Relaxed structures: LaPd4Al3

In LaPd4Al3, every Pd atom was replaced by Ni or Ag. Each began in the structure of LaPd4Al3, and the atoms and the lattice relaxed within its symmetry.

LaPd4Al3 (R-3m), relaxed in PBEsol (VASP):
{"group": "R-3m", "cell": {"a": 4.271, "c": 26.292}, "sites": [["Al", "3b", 0, 0, 0.5], ["Al", "6c", 0, 0, 0.237], ["La", "3a", 0, 0, 0], ["Pd", "6c", 0, 0, 0.1351], ["Pd", "6c", 0, 0, 0.4056]]}

LaNi4Al3 (R-3m), relaxed in PBEsol (VASP):
{"group": "R-3m", "cell": {"a": 4.025, "c": 25.311}, "sites": [["Al", "3b", 0, 0, 0.5], ["Al", "6c", 0, 0, 0.2342], ["La", "3a", 0, 0, 0], ["Ni", "6c", 0, 0, 0.1339], ["Ni", "6c", 0, 0, 0.4075]]}

LaAg4Al3 (R-3m), relaxed in PBEsol (VASP):
{"group": "R-3m", "cell": {"a": 4.44, "c": 26.907}, "sites": [["Ag", "6c", 0, 0, 0.1341], ["Ag", "6c", 0, 0, 0.4042], ["Al", "3b", 0, 0, 0.5], ["Al", "6c", 0, 0, 0.2461], ["La", "3a", 0, 0, 0]]}

LaAg4Al3 (R-3m), held on the lattice of LaPd4Al3, relaxed in r2SCAN (VASP):
{"group": "R-3m", "cell": {"a": 4.287, "c": 26.678}, "sites": [["Ag", "6c", 0, 0, 0.1337], ["Ag", "6c", 0, 0, 0.4034], ["Al", "3b", 0, 0, 0.5], ["Al", "6c", 0, 0, 0.2435], ["La", "3a", 0, 0, 0]]}

LaAg4Al3 (R-3m), held on the lattice of LaPd4Al3, relaxed in PBEsol (VASP):
{"group": "R-3m", "cell": {"a": 4.271, "c": 26.292}, "sites": [["Ag", "6c", 0, 0, 0.1333], ["Ag", "6c", 0, 0, 0.4025], ["Al", "3b", 0, 0, 0.5], ["Al", "6c", 0, 0, 0.2451], ["La", "3a", 0, 0, 0]]}
